Relaxed point defects in YPt4Au4 (I4/mmm)

Each is one defect in a periodic cell, named by the atoms that it adds and removes. Nearby atoms may have rearranged, and its site needn't be the most stable one. Unless it was free, the lattice is the bulk crystal's, which may come from another functional.

One Pt vacancy (Au24Pt23Y6), relaxed in r2SCAN:
53
Lattice="8.694 0 -4.0956 8.694 -8.694 -8.1912 0 0 -12.2868" pbc="T T T"
Au 11.606 -8.676 -20.478
Au 13.07 -7.272 -18.476
Pt 7.261 -7.224 -18.452
Pt 10.209 -7.19 -18.499
Y 12.986 -4.412 -18.525
Au 10.123 -4.333 -18.484
Y 8.731 -8.665 -16.426
Pt 5.859 -5.843 -16.381
Au 8.744 -5.778 -16.403
Pt 11.606 -5.826 -16.426
Pt 14.471 -5.812 -16.408
Pt 11.582 -2.957 -16.411
Au 8.679 -2.882 -16.372
Au 13.041 -7.258 -14.339
Pt 7.278 -7.249 -14.334
Pt 10.156 -7.232 -14.335
Y 13.02 -4.368 -14.335
Au 7.22 -4.345 -14.34
Au 10.13 -4.347 -14.33
Au 4.35 -1.481 -14.333
Pt 7.242 -1.434 -14.341
Au 11.61 -8.644 -12.267
Au 8.681 -5.77 -12.267
Pt 14.431 -5.806 -12.259
Pt 5.765 -2.936 -12.315
Au 8.672 -2.867 -12.299
Pt 11.576 -2.917 -12.262
Au 5.821 -0.025 -12.29
Y 8.723 -8.657 -12.243
Pt 11.562 -5.783 -12.243
Pt 1.495 -1.459 -10.254
Au 13.055 -7.265 -10.185
Pt 7.235 -7.199 -10.224
Pt 10.198 -7.179 -10.17
Au 7.215 -4.331 -10.231
Au 10.116 -4.318 -10.193
Au 4.363 -1.479 -10.247
Pt 7.252 -1.442 -10.239
Y 12.976 -4.402 -10.144
Y 8.712 -8.676 -8.191
Au 8.712 -5.782 -8.191
Pt 5.758 -2.929 -8.163
Au 8.669 -2.873 -8.188
Au 2.924 -0.013 -8.211
Au 5.827 -0.022 -8.179
Au 7.213 -4.344 -6.145
Au 4.349 -1.474 -6.138
Pt 7.26 -1.452 -6.137
Pt 1.445 -1.416 -6.144
Pt 5.773 -2.921 -4.096
Pt 2.851 -2.835 -4.097
Au 5.812 -0.015 -4.106
Pt 1.47 -1.433 -2.026
